Relaxed crystal structures

LiNi3AlO5 (Cm), relaxed in r2SCAN+U:
{"group": "Cm", "cell": {"a": 9.756, "b": 2.891, "c": 7.173, "beta": 120.5}, "sites": [["Li", "2a", 0, 0, 0], ["Al", "2a", 0.2034, 0, 0.7978], ["Ni", "2a", 0.3987, 0, 0.5964], ["Ni", "2a", 0.5932, 0, 0.3792], ["Ni", "2a", 0.7957, 0, 0.189], ["O", "2a", 0.0095, 0, 0.5098], ["O", "2a", 0.201, 0, 0.2968], ["O", "2a", 0.3851, 0, 0.0765], ["O", "2a", 0.6116, 0, 0.8748], ["O", "2a", 0.7872, 0, 0.6979]]}

Na2Ni3O5 (P-1), relaxed in r2SCAN+U:
{"group": "P-1", "cell": {"a": 5.158, "b": 6.121, "c": 6.648, "alpha": 75.83, "beta": 79.1, "gamma": 72.72}, "sites": [["Na", "2i", 0.1815, 0.0513, 0.0997], ["Na", "2i", 0.1815, 0.5519, 0.099], ["Ni", "2i", 0.0006, 0.2512, 0.5], ["Ni", "2i", 0.4067, 0.8552, 0.705], ["Ni", "2i", 0.4095, 0.3542, 0.7056], ["O", "2i", 0.1468, 0.1616, 0.7557], ["O", "2i", 0.1481, 0.6621, 0.7553], ["O", "2i", 0.285, 0.479, 0.4207], ["O", "2i", 0.2888, 0.979, 0.4218], ["O", "2i", 0.4992, 0.7518, 0.9951]]}
